Relaxed surfaces of CuAuSn (I4/mmm)

Miller indices refer to the conventional cell with roughly a = 4.2 Å, c = 13.0 Å. A slab's termination, or an adsorbate's site, needn't be the most stable one. Unless it was free, the lattice is the bulk crystal's, which may come from another functional.

A (001) slab with H added as an adsorbate (16 Au, 16 Cu, 1 H and 16 Sn atoms), relaxed in r2SCAN with the first 24 atoms held:
49
Lattice="8.2182 0 0 0 8.2182 0 0 0 24.6766" pbc="T T F"
Sn 0 0 5.858
Sn 4.109 0 5.858
Sn 0 4.109 5.858
Sn 4.109 4.109 5.858
Au 2.055 2.055 6.206
Au 6.164 2.055 6.206
Au 2.055 6.164 6.206
Au 6.164 6.164 6.206
Cu 2.055 0 7.874
Cu 6.164 0 7.874
Cu 0 2.055 7.874
Cu 4.109 2.055 7.874
Cu 2.055 4.109 7.874
Cu 6.164 4.109 7.874
Cu 0 6.164 7.874
Cu 4.109 6.164 7.874
Au 2.055 2.055 9.614
Au 6.164 2.055 9.614
Au 2.055 6.164 9.614
Au 6.164 6.164 9.614
Sn 0 0 9.77
Sn 4.109 0 9.77
Sn 0 4.109 9.77
Sn 4.109 4.109 9.77
Sn 2.042 2.042 12.396
Sn 6.176 2.042 12.396
Sn 2.042 6.176 12.396
Sn 6.176 6.176 12.396
Au 0 0 12.497
Au 4.109 4.109 12.499
Au 4.109 0 12.624
Au 0 4.109 12.624
Cu 4.109 2.122 14.263
Cu 2.122 4.109 14.263
Cu 6.096 4.109 14.263
Cu 4.109 6.096 14.263
Cu 1.899 0 14.363
Cu 6.32 0 14.363
Cu 0 1.899 14.363
Cu 0 6.32 14.363
Au 4.109 0 15.812
Au 0 4.109 15.812
Au 4.109 4.109 16.04
Sn 2.075 2.075 16.297
Sn 6.144 2.075 16.297
Sn 2.075 6.144 16.297
Sn 6.144 6.144 16.297
Au 0 0 16.355
H 0 0 17.971

A (001) slab with H added as an adsorbate (16 Au, 16 Cu, 1 H and 16 Sn atoms), relaxed in r2SCAN with the first 24 atoms held:
49
Lattice="8.2182 0 0 0 8.2182 0 0 0 24.6766" pbc="T T F"
Sn 0 0 5.858
Sn 4.109 0 5.858
Sn 0 4.109 5.858
Sn 4.109 4.109 5.858
Au 2.055 2.055 6.206
Au 6.164 2.055 6.206
Au 2.055 6.164 6.206
Au 6.164 6.164 6.206
Cu 2.055 0 7.874
Cu 6.164 0 7.874
Cu 0 2.055 7.874
Cu 4.109 2.055 7.874
Cu 2.055 4.109 7.874
Cu 6.164 4.109 7.874
Cu 0 6.164 7.874
Cu 4.109 6.164 7.874
Au 2.055 2.055 9.614
Au 6.164 2.055 9.614
Au 2.055 6.164 9.614
Au 6.164 6.164 9.614
Sn 0 0 9.77
Sn 4.109 0 9.77
Sn 0 4.109 9.77
Sn 4.109 4.109 9.77
Sn 2.059 2.053 12.37
Sn 6.171 2.054 12.384
Sn 2.056 6.161 12.384
Sn 6.164 6.164 12.414
Au 0.02 0.02 12.557
Au 4.088 0.021 12.56
Au 0.02 4.089 12.558
Au 4.088 4.088 12.558
Cu 6.164 0.036 14.266
Cu 4.191 2.056 14.337
Cu 8.18 2.055 14.34
Cu 6.162 4.073 14.266
Cu 2.051 4.163 14.339
Cu 0.039 6.164 14.266
Cu 4.076 6.163 14.266
Cu 2.05 8.153 14.337
Au 4.127 8.198 15.949
Au 4.128 4.131 15.952
Au 8.192 4.133 15.952
Au 8.193 8.195 15.952
Sn 2.064 2.051 16.192
Sn 6.16 6.165 16.238
Sn 6.17 2.054 16.376
Sn 2.056 6.162 16.376
H 2.042 2.059 17.919

A (001) slab with H added as an adsorbate (16 Au, 16 Cu, 1 H and 16 Sn atoms), relaxed in r2SCAN with the first 24 atoms held:
49
Lattice="8.2182 0 0 0 8.2182 0 0 0 24.6766" pbc="T T F"
Sn 0 0 5.858
Sn 4.109 0 5.858
Sn 0 4.109 5.858
Sn 4.109 4.109 5.858
Au 2.055 2.055 6.206
Au 6.164 2.055 6.206
Au 2.055 6.164 6.206
Au 6.164 6.164 6.206
Cu 2.055 0 7.874
Cu 6.164 0 7.874
Cu 0 2.055 7.874
Cu 4.109 2.055 7.874
Cu 2.055 4.109 7.874
Cu 6.164 4.109 7.874
Cu 0 6.164 7.874
Cu 4.109 6.164 7.874
Au 2.055 2.055 9.614
Au 6.164 2.055 9.614
Au 2.055 6.164 9.614
Au 6.164 6.164 9.614
Sn 0 0 9.77
Sn 4.109 0 9.77
Sn 0 4.109 9.77
Sn 4.109 4.109 9.77
Sn 2.039 2.039 12.384
Sn 6.181 2.046 12.402
Sn 2.046 6.181 12.402
Sn 6.158 6.158 12.375
Au 4.083 4.083 12.521
Au 8.185 8.185 12.517
Au 8.21 4.109 12.601
Au 4.109 8.21 12.601
Cu 1.918 0.036 14.319
Cu 0.036 1.918 14.319
Cu 4.145 2.088 14.274
Cu 2.088 4.145 14.274
Cu 6.096 4.149 14.275
Cu 4.149 6.096 14.275
Cu 8.194 6.235 14.349
Cu 6.235 8.194 14.349
Au 8.204 4.045 15.844
Au 4.045 8.204 15.844
Au 4.093 4.093 16.024
Au 8.123 8.123 16.223
Sn 6.136 2.056 16.277
Sn 2.056 6.136 16.277
Sn 6.125 6.125 16.338
Sn 2.041 2.041 16.369
H 0.703 0.703 17.485

A (001) slab (16 Au, 16 Cu and 16 Sn atoms), relaxed in r2SCAN with the first 24 atoms held:
48
Lattice="8.2182 0 0 0 8.2182 0 0 0 24.6766" pbc="T T F"
Sn 0 0 5.858
Sn 4.109 0 5.858
Sn 0 4.109 5.858
Sn 4.109 4.109 5.858
Au 2.055 2.055 6.206
Au 6.164 2.055 6.206
Au 2.055 6.164 6.206
Au 6.164 6.164 6.206
Cu 2.055 0 7.874
Cu 6.164 0 7.874
Cu 0 2.055 7.874
Cu 4.109 2.055 7.874
Cu 2.055 4.109 7.874
Cu 6.164 4.109 7.874
Cu 0 6.164 7.874
Cu 4.109 6.164 7.874
Au 2.055 2.055 9.614
Au 6.164 2.055 9.614
Au 2.055 6.164 9.614
Au 6.164 6.164 9.614
Sn 0 0 9.77
Sn 4.109 0 9.77
Sn 0 4.109 9.77
Sn 4.109 4.109 9.77
Sn 2.056 2.056 12.403
Sn 6.163 2.056 12.403
Sn 2.056 6.163 12.403
Sn 6.163 6.163 12.403
Au 0 0 12.536
Au 4.109 4.109 12.548
Au 4.109 0 12.569
Au 0 4.109 12.569
Cu 2.026 0 14.304
Cu 6.192 0 14.304
Cu 0 2.026 14.304
Cu 4.109 2.073 14.303
Cu 2.073 4.109 14.303
Cu 6.146 4.109 14.303
Cu 4.109 6.146 14.303
Cu 0 6.192 14.304
Au 4.109 0 15.934
Au 0 4.109 15.934
Au 0 0 16.019
Au 4.109 4.109 15.993
Sn 2.054 2.054 16.324
Sn 6.164 2.054 16.324
Sn 2.054 6.164 16.324
Sn 6.164 6.164 16.324

A (001) slab with O added as an adsorbate (16 Au, 16 Cu, 1 O and 16 Sn atoms), relaxed in r2SCAN with the first 24 atoms held:
49
Lattice="8.2182 0 0 0 8.2182 0 0 0 24.6766" pbc="T T F"
Sn 0 0 5.858
Sn 4.109 0 5.858
Sn 0 4.109 5.858
Sn 4.109 4.109 5.858
Au 2.055 2.055 6.206
Au 6.164 2.055 6.206
Au 2.055 6.164 6.206
Au 6.164 6.164 6.206
Cu 2.055 0 7.874
Cu 6.164 0 7.874
Cu 0 2.055 7.874
Cu 4.109 2.055 7.874
Cu 2.055 4.109 7.874
Cu 6.164 4.109 7.874
Cu 0 6.164 7.874
Cu 4.109 6.164 7.874
Au 2.055 2.055 9.614
Au 6.164 2.055 9.614
Au 2.055 6.164 9.614
Au 6.164 6.164 9.614
Sn 0 0 9.77
Sn 4.109 0 9.77
Sn 0 4.109 9.77
Sn 4.109 4.109 9.77
Sn 6.214 2.036 12.371
Sn 2.059 2.053 12.399
Sn 2.073 6.116 12.374
Sn 6.164 6.161 12.386
Au 4.061 0.05 12.548
Au 8.201 4.125 12.518
Au 4.132 4.109 12.605
Au 8.216 8.194 12.603
Cu 4.356 2.054 14.3
Cu 0.027 2.177 14.33
Cu 1.927 4.087 14.329
Cu 4.166 6.24 14.285
Cu 2.052 7.988 14.296
Cu 6.089 8.164 14.288
Cu 6.26 4.085 14.36
Cu 0.02 6.065 14.361
Au 4.066 4.138 15.85
Au 8.191 0.04 15.853
Au 4.061 0.045 16.032
Sn 2.112 2.005 16.198
Au 8.116 4.209 16.207
Sn 6.181 2.02 16.398
Sn 2.086 6.149 16.389
Sn 6.122 6.202 16.355
O 1.093 3.002 17.537

A (001) slab with O added as an adsorbate (16 Au, 16 Cu, 1 O and 16 Sn atoms), relaxed in r2SCAN with the first 24 atoms held:
49
Lattice="8.2182 0 0 0 8.2182 0 0 0 24.6766" pbc="T T F"
Sn 0 0 5.858
Sn 4.109 0 5.858
Sn 0 4.109 5.858
Sn 4.109 4.109 5.858
Au 2.055 2.055 6.206
Au 6.164 2.055 6.206
Au 2.055 6.164 6.206
Au 6.164 6.164 6.206
Cu 2.055 0 7.874
Cu 6.164 0 7.874
Cu 0 2.055 7.874
Cu 4.109 2.055 7.874
Cu 2.055 4.109 7.874
Cu 6.164 4.109 7.874
Cu 0 6.164 7.874
Cu 4.109 6.164 7.874
Au 2.055 2.055 9.614
Au 6.164 2.055 9.614
Au 2.055 6.164 9.614
Au 6.164 6.164 9.614
Sn 0 0 9.77
Sn 4.109 0 9.77
Sn 0 4.109 9.77
Sn 4.109 4.109 9.77
Sn 2.028 2.02 12.347
Sn 6.19 2.02 12.347
Sn 2.078 6.089 12.392
Sn 6.14 6.089 12.392
Au 4.109 0.048 12.497
Au 0 8.206 12.538
Au 0 4.101 12.637
Au 4.109 4.112 12.704
Cu 0 6.224 14.197
Cu 0 2.034 14.344
Cu 4.109 1.987 14.329
Cu 4.109 6.352 14.294
Cu 2.111 8.158 14.284
Cu 6.107 8.158 14.284
Cu 2.054 3.575 14.489
Cu 6.164 3.575 14.489
Au 4.109 4.215 15.9
Au 0 4.41 15.909
Au 0 8.183 15.917
Au 4.109 0.084 16.103
Sn 2.105 6.199 16.292
Sn 6.114 6.199 16.292
Sn 1.776 2.001 16.751
Sn 6.442 2.001 16.751
O 0 2.821 17.56

A (001) slab with O added as an adsorbate (16 Au, 16 Cu, 1 O and 16 Sn atoms), relaxed in r2SCAN with the first 24 atoms held:
49
Lattice="8.2182 0 0 0 8.2182 0 0 0 24.6766" pbc="T T F"
Sn 0 0 5.858
Sn 4.109 0 5.858
Sn 0 4.109 5.858
Sn 4.109 4.109 5.858
Au 2.055 2.055 6.206
Au 6.164 2.055 6.206
Au 2.055 6.164 6.206
Au 6.164 6.164 6.206
Cu 2.055 0 7.874
Cu 6.164 0 7.874
Cu 0 2.055 7.874
Cu 4.109 2.055 7.874
Cu 2.055 4.109 7.874
Cu 6.164 4.109 7.874
Cu 0 6.164 7.874
Cu 4.109 6.164 7.874
Au 2.055 2.055 9.614
Au 6.164 2.055 9.614
Au 2.055 6.164 9.614
Au 6.164 6.164 9.614
Sn 0 0 9.77
Sn 4.109 0 9.77
Sn 0 4.109 9.77
Sn 4.109 4.109 9.77
Sn 2.055 2.055 12.38
Sn 6.164 2.055 12.377
Sn 2.055 6.164 12.377
Sn 6.164 6.164 12.411
Au 0.021 0.021 12.56
Au 4.088 0.021 12.56
Au 0.021 4.088 12.56
Au 4.088 4.088 12.56
Cu 6.164 0.043 14.269
Cu 4.176 2.055 14.341
Cu 8.152 2.055 14.341
Cu 6.164 4.066 14.269
Cu 2.055 4.176 14.341
Cu 0.043 6.164 14.269
Cu 4.066 6.164 14.269
Cu 2.055 8.152 14.341
Au 4.141 4.141 15.954
Au 8.187 4.141 15.954
Au 4.141 8.187 15.954
Au 8.187 8.187 15.954
Sn 2.055 2.055 16.224
Sn 6.164 6.164 16.275
Sn 6.164 2.055 16.4
Sn 2.055 6.164 16.4
O 2.055 2.055 18.094
